Relaxed structures: Cs2MoF6

In Cs2MoF6, every Cs atom was replaced by K or Rb. Each began in the structure of Cs2MoF6, and the atoms and the lattice relaxed within its symmetry.

Cs2MoF6 (P-3m1), spin-polarized, relaxed in r2SCAN (VASP):
{"group": "P-3m1", "cell": {"a": 6.27, "c": 4.996}, "sites": [["Cs", "2d", "1/3", "2/3", 0.2972], ["F", "6i", 0.1497, 0.2994, 0.7771], ["Mo", "1a", 0, 0, 0]]}

Cs2MoF6 (P-3m1), spin-polarized, relaxed in PBEsol (VASP):
{"group": "P-3m1", "cell": {"a": 6.241, "c": 4.963}, "sites": [["Cs", "2d", "1/3", "2/3", 0.2972], ["F", "6i", 0.1519, 0.3037, 0.7827], ["Mo", "1a", 0, 0, 0]]}

Cs2MoF6 (P-3m1), spin-polarized, relaxed in LDA (GPAW):
{"group": "P-3m1", "cell": {"a": 6.092, "c": 4.755}, "sites": [["Cs", "2d", "1/3", "2/3", 0.2944], ["F", "6i", 0.1535, 0.3069, 0.7766], ["Mo", "1a", 0, 0, 0]]}

Cs2MoF6 (P-3m1), spin-polarized, relaxed in TPSS (VASP):
{"group": "P-3m1", "cell": {"a": 6.381, "c": 5.269}, "sites": [["Cs", "2d", "1/3", "2/3", 0.2934], ["F", "6i", 0.1477, 0.2954, 0.7862], ["Mo", "1a", 0, 0, 0]]}

Cs2MoF6 (P-3m1), spin-polarized, relaxed in BLYP (SIESTA):
{"group": "P-3m1", "cell": {"a": 6.461, "c": 5.131}, "sites": [["Cs", "2d", "1/3", "2/3", 0.2967], ["F", "6i", 0.1493, 0.2987, 0.7854], ["Mo", "1a", 0, 0, 0]]}

K2MoF6 (P-3m1), spin-polarized, relaxed in PBEsol (VASP):
{"group": "P-3m1", "cell": {"a": 5.842, "c": 4.563}, "sites": [["F", "6i", 0.1634, 0.3267, 0.7694], ["K", "2d", "1/3", "2/3", 0.2951], ["Mo", "1a", 0, 0, 0]]}

K2MoF6 (P-3m1), spin-polarized, relaxed in LDA (GPAW):
{"group": "P-3m1", "cell": {"a": 5.658, "c": 4.378}, "sites": [["F", "6i", 0.1665, 0.3329, 0.7638], ["K", "2d", "1/3", "2/3", 0.2884], ["Mo", "1a", 0, 0, 0]]}

K2MoF6 (P-3m1), spin-polarized, relaxed in TPSS (VASP):
{"group": "P-3m1", "cell": {"a": 5.94, "c": 4.859}, "sites": [["F", "6i", 0.1587, 0.3173, 0.7701], ["K", "2d", "1/3", "2/3", 0.3076], ["Mo", "1a", 0, 0, 0]]}

K2MoF6 (P-3m1), spin-polarized, relaxed in BLYP (SIESTA):
{"group": "P-3m1", "cell": {"a": 6.0, "c": 4.755}, "sites": [["F", "6i", 0.1613, 0.3225, 0.7721], ["K", "2d", "1/3", "2/3", 0.3003], ["Mo", "1a", 0, 0, 0]]}

Rb2MoF6 (P-3m1), spin-polarized, relaxed in PBEsol (VASP):
{"group": "P-3m1", "cell": {"a": 6.001, "c": 4.744}, "sites": [["F", "6i", 0.1584, 0.3168, 0.7751], ["Mo", "1a", 0, 0, 0], ["Rb", "2d", "1/3", "2/3", 0.2948]]}

Rb2MoF6 (P-3m1), spin-polarized, relaxed in LDA (GPAW):
{"group": "P-3m1", "cell": {"a": 5.829, "c": 4.559}, "sites": [["F", "6i", 0.1608, 0.3217, 0.7695], ["Mo", "1a", 0, 0, 0], ["Rb", "2d", "1/3", "2/3", 0.2906]]}

Rb2MoF6 (P-3m1), held on the lattice of Cs2MoF6, spin-polarized, relaxed in r2SCAN (VASP):
{"group": "P-3m1", "cell": {"a": 6.27, "c": 4.996}, "sites": [["F", "6i", 0.152, 0.304, 0.7824], ["Mo", "1a", 0, 0, 0], ["Rb", "2d", "1/3", "2/3", 0.2986]]}

Rb2MoF6 (P-3m1), held on the lattice of Cs2MoF6, spin-polarized, relaxed in PBEsol (VASP):
{"group": "P-3m1", "cell": {"a": 6.241, "c": 4.963}, "sites": [["F", "6i", 0.1529, 0.3058, 0.7845], ["Mo", "1a", 0, 0, 0], ["Rb", "2d", "1/3", "2/3", 0.2902]]}

Rb2MoF6 (P-3m1), held on the lattice of Cs2MoF6, spin-polarized, relaxed in LDA (GPAW):
{"group": "P-3m1", "cell": {"a": 6.092, "c": 4.754}, "sites": [["F", "6i", 0.1547, 0.3095, 0.7783], ["Mo", "1a", 0, 0, 0], ["Rb", "2d", "1/3", "2/3", 0.2977]]}
